Relaxed structures: P-6m2 WN(0001) on P63/mcm Zr5Al3C(0001)

9 cells of WN(0001) on 1 of Zr5Al3C(0001), with [11-20] along [11-20]; the film is strained by −2.8% and −2.8% in the plane and +2.1% along its normal. The learned potential PET-MAD placed the film on the substrate, for up to three pairs of terminations. DFT then relaxed up to 6 Å on each side of the interface, with the rest of the substrate held and the rest of the film rigid, and the same atoms of each slab alone.

The interface (15 Al, 5 C, 36 N, 36 W and 25 Zr atoms), relaxed in r2SCAN+rVV10:
117
Lattice="8.2969 0 0 -4.1485 7.1853 0 0 0 38.4" pbc="T T F"
Zr 4.165 2.409 6.873
Zr -0.017 4.783 6.873
C -4.147 7.183 7.899
Al 3.339 0.003 8.234
Al 2.476 4.295 8.236
Zr 6.237 0.003 8.315
Zr 1.031 1.785 8.319
Al -1.668 2.89 8.268
Zr -3.115 5.398 8.317
C -4.147 7.182 9.436
Zr 4.141 2.394 9.598
Zr 0.005 4.798 9.598
Zr 1.872 0.001 11.011
Al 4.955 0.002 11.03
Zr -0.933 1.618 11.014
Al 1.67 2.898 11.03
Al -2.474 4.287 11.028
Zr 3.216 5.566 11.012
C 0 0 12.398
Zr 4.149 2.395 12.398
Zr 0 4.79 12.398
Al 3.324 0 13.802
Zr 6.44 0 13.802
Zr 0.928 1.608 13.802
Al -1.662 2.879 13.802
Al 2.486 4.306 13.802
Zr -3.22 5.577 13.802
C 0 0.003 15.206
Zr 4.134 2.406 15.244
Zr 0.006 4.775 15.252
Zr 3.208 5.549 16.547
Zr 1.879 0.011 16.561
Al 4.9 -0.001 16.627
Zr 7.348 1.631 16.552
Al 5.84 4.245 16.647
Al 1.701 2.95 16.669
C 8.28 0.004 17.978
Zr 4.141 2.391 18.425
Zr -0.024 4.795 18.412
Zr 0.911 1.711 19.148
Zr -3.156 5.541 19.145
Zr 2.192 7.132 19.143
Al 3.178 0.004 19.424
Al 6.686 2.763 19.414
Al 2.53 4.415 19.41
W 4.219 0.836 21.617
W 6.994 0.883 21.65
W 2.744 3.116 21.618
W -0.012 3.214 21.568
W 5.463 3.251 21.621
W -1.375 5.582 21.573
W 1.361 5.588 21.572
W 1.411 0.695 21.656
W 4.026 5.616 21.657
N 5.547 0.005 23.107
N 1.369 2.376 23.111
N 4.141 2.4 23.141
N -1.39 2.456 23.111
N -2.777 4.809 23.117
N -0.005 4.793 23.119
N 2.717 4.762 23.114
N -1.335 7.168 23.119
N 8.289 0.002 23.157
W 0.001 3.199 24.54
W -1.387 5.589 24.541
W 1.378 5.598 24.54
W 1.398 0.803 24.554
W 4.16 0.788 24.553
W 6.898 0.818 24.55
W 2.737 3.193 24.551
W 5.534 3.215 24.555
W 4.137 5.575 24.556
N 2.76 0.008 26.017
N 5.527 0.008 26.024
N 8.287 0.009 26.009
N -1.39 2.407 26.013
N 1.372 2.398 26.022
N 4.137 2.404 26.017
N -0.012 4.799 26.026
N 2.753 4.798 26.02
N 5.523 4.799 26.019
W 1.39 0.798 27.477
W 4.155 0.798 27.477
W 6.921 0.798 27.477
W 0.007 3.193 27.477
W 2.773 3.193 27.477
W 5.538 3.193 27.477
W -1.376 5.588 27.477
W 1.39 5.588 27.477
W 4.156 5.588 27.477
N 0.008 0 28.882
N 2.774 0 28.882
N 5.539 0 28.882
N -1.375 2.395 28.882
N 1.391 2.395 28.882
N 4.157 2.395 28.882
N -2.758 4.79 28.882
N 0.008 4.79 28.882
N 2.774 4.79 28.882
W 1.393 0.8 30.405
W 4.159 0.8 30.405
W 6.924 0.8 30.405
W 0.01 3.195 30.405
W 2.776 3.195 30.405
W 5.541 3.195 30.405
W -1.373 5.59 30.405
W 1.393 5.59 30.405
W 4.159 5.59 30.405
N 0.01 0.002 31.571
N 2.776 0.002 31.571
N 5.541 0.002 31.571
N -1.373 2.397 31.571
N 1.393 2.397 31.571
N 4.159 2.397 31.571
N -2.756 4.792 31.571
N 0.01 4.792 31.571
N 2.776 4.792 31.571

The strained slab of P-6m2 WN(0001) alone (36 N and 36 W atoms), relaxed in r2SCAN+rVV10:
72
Lattice="8.2969 0 0 -4.1485 7.1853 0 0 0 23.04" pbc="T T F"
W 1.346 0.813 6.518
W 4.111 0.813 6.518
W 6.877 0.813 6.518
W -0.037 3.208 6.518
W 2.728 3.208 6.518
W 5.494 3.209 6.518
W -1.42 5.604 6.518
W 1.346 5.604 6.518
W 4.111 5.604 6.518
N 2.724 0.017 7.995
N 5.49 0.017 7.995
N 8.256 0.017 7.995
N 1.342 2.412 7.995
N 4.107 2.412 7.995
N 6.873 2.412 7.995
N -0.041 4.807 7.995
N 2.724 4.807 7.995
N 5.49 4.807 7.995
W 1.343 0.815 9.437
W 4.108 0.815 9.436
W 6.874 0.815 9.436
W -0.04 3.21 9.436
W 2.726 3.21 9.436
W 5.491 3.21 9.437
W -1.423 5.605 9.436
W 1.343 5.605 9.437
W 4.108 5.605 9.436
N 2.727 0.015 10.926
N 5.493 0.015 10.926
N 8.258 0.015 10.926
N 1.344 2.41 10.926
N 4.11 2.41 10.925
N 6.876 2.41 10.925
N -0.038 4.805 10.926
N 2.727 4.806 10.926
N 5.493 4.806 10.925
W 1.363 0.803 12.373
W 4.129 0.803 12.373
W 6.894 0.803 12.373
W -0.02 3.198 12.373
W 2.746 3.198 12.373
W 5.511 3.198 12.373
W -1.403 5.593 12.373
W 1.363 5.593 12.373
W 4.129 5.593 12.373
N 2.747 0.005 13.778
N 5.513 0.005 13.778
N 8.278 0.005 13.778
N 1.364 2.4 13.778
N 4.13 2.4 13.778
N 6.895 2.4 13.778
N -0.019 4.795 13.778
N 2.747 4.795 13.778
N 5.513 4.795 13.778
W 1.366 0.805 15.3
W 4.132 0.805 15.3
W 6.897 0.805 15.3
W -0.017 3.2 15.3
W 2.749 3.2 15.3
W 5.515 3.2 15.3
W -1.4 5.595 15.3
W 1.366 5.595 15.3
W 4.132 5.595 15.3
N 2.749 0.006 16.466
N 5.515 0.006 16.466
N 8.28 0.006 16.466
N 1.366 2.401 16.466
N 4.132 2.401 16.466
N 6.897 2.401 16.466
N -0.017 4.797 16.466
N 2.749 4.797 16.466
N 5.515 4.797 16.466

The interface (15 Al, 5 C, 36 N, 36 W and 25 Zr atoms), relaxed in r2SCAN+rVV10:
117
Lattice="8.2969 0 0 -4.1485 7.1853 0 0 0 38.4" pbc="T T F"
Zr 4.165 2.409 7.199
Zr -0.017 4.783 7.199
C -4.147 7.183 8.225
Al 3.339 0.003 8.56
Zr 6.237 0.003 8.64
Zr 1.031 1.785 8.645
Al -1.668 2.89 8.594
Al 2.476 4.295 8.562
Zr -3.115 5.398 8.643
C -4.147 7.182 9.762
Zr 4.141 2.394 9.925
Zr 0.005 4.798 9.924
Zr 1.872 0.001 11.337
Zr -0.933 1.618 11.339
Zr 3.216 5.566 11.338
Al 4.955 0.002 11.356
Al 1.67 2.898 11.356
Al -2.474 4.287 11.354
C 0 0 12.724
Zr 4.149 2.395 12.724
Zr 0 4.79 12.724
Al 3.324 0 14.128
Zr 6.44 0 14.128
Zr 0.928 1.608 14.128
Al -1.662 2.879 14.128
Al 2.486 4.306 14.128
Zr -3.22 5.577 14.128
Zr 4.199 2.441 15.549
C 4.14 7.181 15.546
Zr -0.029 4.752 15.579
Al 4.889 0.071 16.903
Zr -0.891 1.666 16.856
Al 1.797 2.819 16.9
Zr 3.191 5.576 16.927
Zr -2.287 7.153 16.858
Al 5.798 4.217 17.068
Zr 0.213 4.716 18.203
C 8.257 0.033 18.366
Zr 3.969 2.625 19.176
Al -0.666 7.065 19.314
Zr 6.282 0.349 19.423
Zr 0.993 1.604 19.534
Zr -3.149 5.553 19.496
Al -1.558 3.15 19.596
Al 2.354 4.786 19.857
N 5.296 1.932 21.077
N 2.506 1.962 21.134
N 3.857 4.348 21.067
N -1.671 4.364 21.149
N -0.331 1.961 21.195
N 1.108 4.352 21.215
N -0.283 6.746 21.189
N -3.049 6.805 21.239
N 2.515 6.643 21.269
W 3.888 2.736 22.409
W 5.251 0.346 22.472
W 2.5 0.371 22.492
W 8.013 0.352 22.523
W 1.106 2.76 22.486
W 6.62 2.76 22.48
W -0.281 5.15 22.458
W 5.254 5.144 22.49
W 2.488 5.112 22.564
N -0.285 1.962 23.93
N 2.503 1.97 23.899
N 5.243 1.952 23.884
N 1.088 4.334 23.948
N 3.892 4.318 23.908
N -1.676 4.355 23.91
N -3.048 6.746 23.932
N -0.279 6.745 23.894
N 2.479 6.74 23.958
W 2.497 0.357 25.405
W 5.236 0.363 25.43
W 8.013 0.365 25.421
W 1.102 2.74 25.437
W 6.626 2.746 25.402
W 3.876 2.75 25.385
W 2.493 5.135 25.429
W 5.244 5.138 25.438
W -0.29 5.151 25.409
N -0.288 1.956 26.887
N 2.477 1.956 26.887
N 5.243 1.956 26.887
N -1.671 4.351 26.887
N 1.095 4.351 26.887
N 3.86 4.351 26.887
N -3.054 6.746 26.887
N -0.288 6.746 26.887
N 2.477 6.746 26.887
W 2.48 0.36 28.363
W 5.246 0.36 28.363
W 8.011 0.36 28.363
W 1.097 2.755 28.363
W 3.863 2.755 28.363
W 6.629 2.755 28.363
W -0.286 5.15 28.363
W 2.48 5.15 28.363
W 5.246 5.15 28.363
N -0.285 1.958 29.779
N 2.481 1.958 29.779
N 5.246 1.958 29.779
N -1.668 4.353 29.779
N 1.098 4.353 29.779
N 3.864 4.353 29.779
N -3.05 6.748 29.779
N -0.285 6.748 29.779
N 2.481 6.748 29.779
W 2.482 0.364 31.23
W 5.248 0.364 31.23
W 8.013 0.364 31.23
W 1.099 2.759 31.23
W 3.865 2.759 31.23
W 6.63 2.759 31.23
W -0.284 5.154 31.23
W 2.482 5.154 31.23
W 5.248 5.154 31.23

The strained slab of P-6m2 WN(0001) alone (36 N and 36 W atoms), relaxed in r2SCAN+rVV10:
72
Lattice="8.2969 0 0 -4.1485 7.1853 0 0 0 23.04" pbc="T T F"
N -0.225 1.925 6.572
N 2.541 1.925 6.572
N 5.306 1.925 6.572
N -1.608 4.321 6.572
N 1.158 4.321 6.572
N 3.924 4.321 6.572
N -2.991 6.716 6.572
N -0.225 6.716 6.572
N 2.541 6.716 6.572
W 2.541 0.328 7.737
W 5.307 0.328 7.737
W 8.072 0.328 7.737
W 1.158 2.723 7.737
W 3.924 2.723 7.737
W 6.689 2.723 7.737
W -0.225 5.118 7.737
W 2.541 5.118 7.737
W 5.307 5.118 7.737
N -0.234 1.93 9.26
N 2.532 1.93 9.26
N 5.297 1.93 9.26
N -1.617 4.326 9.26
N 1.149 4.326 9.26
N 3.915 4.326 9.26
N -3 6.721 9.26
N -0.234 6.721 9.26
N 2.532 6.721 9.26
W 2.53 0.335 10.67
W 5.296 0.334 10.67
W 8.062 0.335 10.67
W 1.147 2.73 10.67
W 3.913 2.73 10.67
W 6.679 2.73 10.67
W -0.235 5.125 10.67
W 2.53 5.125 10.67
W 5.296 5.125 10.67
N -0.252 1.94 12.123
N 2.514 1.94 12.123
N 5.28 1.94 12.123
N -1.634 4.335 12.123
N 1.131 4.335 12.123
N 3.897 4.335 12.123
N -3.017 6.731 12.123
N -0.252 6.731 12.123
N 2.514 6.731 12.123
W 2.517 0.344 13.6
W 5.282 0.344 13.6
W 8.048 0.344 13.6
W 1.134 2.739 13.6
W 3.9 2.739 13.6
W 6.665 2.739 13.6
W -0.249 5.135 13.6
W 2.517 5.135 13.6
W 5.282 5.135 13.6
N -0.248 1.942 15.015
N 2.517 1.942 15.015
N 5.283 1.942 15.015
N -1.631 4.337 15.015
N 1.134 4.337 15.015
N 3.9 4.337 15.015
N -3.014 6.732 15.015
N -0.248 6.732 15.015
N 2.517 6.732 15.015
W 2.519 0.348 16.466
W 5.284 0.348 16.466
W 8.05 0.348 16.466
W 1.136 2.743 16.466
W 3.902 2.743 16.466
W 6.667 2.743 16.466
W -0.247 5.138 16.466
W 2.519 5.138 16.466
W 5.284 5.138 16.466

The interface (15 Al, 5 C, 36 N, 36 W and 25 Zr atoms), relaxed in r2SCAN+rVV10:
117
Lattice="8.2969 0 0 -4.1485 7.1853 0 0 0 38.4" pbc="T T F"
Al -1.653 2.865 6.963
Al 2.497 4.323 6.967
Al -0.843 7.184 6.95
Zr 6.385 0.004 7.084
Zr 0.958 1.658 7.084
Zr -3.192 5.537 7.085
Zr 4.149 2.39 8.118
Zr 0.002 4.794 8.122
C 0 0.001 8.227
Al 4.908 0.002 9.624
Al 1.698 2.941 9.618
Al -2.452 4.246 9.617
Zr 1.857 0.001 9.751
Zr -0.925 1.609 9.754
Zr 3.224 5.58 9.755
C 0.003 0.001 11.113
Zr 4.15 2.397 11.126
Zr -0.001 4.788 11.124
Al 3.324 0 12.534
Zr 6.44 0 12.534
Zr 0.928 1.608 12.534
Al -1.662 2.879 12.534
Al 2.486 4.306 12.534
Zr -3.22 5.577 12.534
C 0 0 13.939
Zr 4.149 2.395 13.939
Zr 0 4.79 13.939
Al 0.851 7.178 15.15
Zr 3.243 5.619 15.312
Zr 7.363 1.579 15.385
Al 1.646 2.933 15.363
Zr -2.305 7.162 15.385
Al 5.791 4.221 15.467
Zr 4.083 2.046 16.769
Zr -0.099 5.147 16.809
C 4.116 7.128 16.835
Al 2.419 4.27 17.628
Al 6.518 3.005 17.91
Zr 0.877 1.663 18.056
Zr -3.153 5.693 18.43
Zr 2.254 7.138 18.369
Al 3.386 0.008 18.897
Zr 4.032 2.726 19.308
Zr 0.161 4.551 19.369
C 8.164 0.138 19.763
W 1.576 1 20.584
W 7.081 1.009 21.382
W 5.707 3.488 21.388
W 4.253 5.84 21.379
W 4.287 1.02 21.482
W 1.498 5.827 21.507
W -1.296 5.898 21.466
W 0.189 3.311 21.631
W 2.835 3.419 21.59
N 4.315 2.634 22.909
N -2.655 5.041 22.935
N 0.111 0.238 23.027
N 5.702 0.25 22.966
N -1.273 2.616 23.007
N 0.133 5.048 22.995
N 2.901 5.061 22.991
N 2.924 0.246 23.061
N 1.536 2.645 23.129
W 1.512 1.026 24.368
W 4.298 1.048 24.416
W 7.058 1.033 24.407
W 0.124 3.449 24.445
W 2.922 3.445 24.431
W 5.657 3.444 24.373
W -1.25 5.836 24.409
W 1.521 5.848 24.401
W 4.277 5.846 24.393
N 0.13 0.249 25.886
N 2.895 0.254 25.879
N 5.659 0.253 25.874
N -1.262 2.649 25.882
N 1.515 2.648 25.884
N 4.281 2.647 25.877
N -2.639 5.042 25.873
N 2.892 5.042 25.874
N 0.128 5.05 25.861
W 1.526 1.045 27.331
W 4.292 1.045 27.331
W 7.057 1.045 27.331
W 0.143 3.44 27.331
W 2.909 3.44 27.331
W 5.675 3.44 27.331
W -1.24 5.835 27.331
W 1.526 5.835 27.331
W 4.292 5.835 27.331
N 0.144 0.247 28.736
N 2.91 0.247 28.736
N 5.676 0.247 28.736
N -1.238 2.643 28.736
N 1.527 2.643 28.736
N 4.293 2.643 28.736
N -2.621 5.038 28.736
N 0.144 5.038 28.736
N 2.91 5.038 28.736
W 1.529 1.047 30.259
W 4.295 1.047 30.259
W 7.061 1.047 30.259
W 0.146 3.442 30.259
W 2.912 3.442 30.259
W 5.678 3.442 30.259
W -1.236 5.837 30.259
W 1.529 5.837 30.259
W 4.295 5.837 30.259
N 0.146 0.249 31.425
N 2.912 0.249 31.425
N 5.678 0.249 31.425
N -1.236 2.644 31.425
N 1.529 2.644 31.425
N 4.295 2.644 31.425
N -2.619 5.039 31.425
N 0.146 5.039 31.425
N 2.912 5.039 31.425
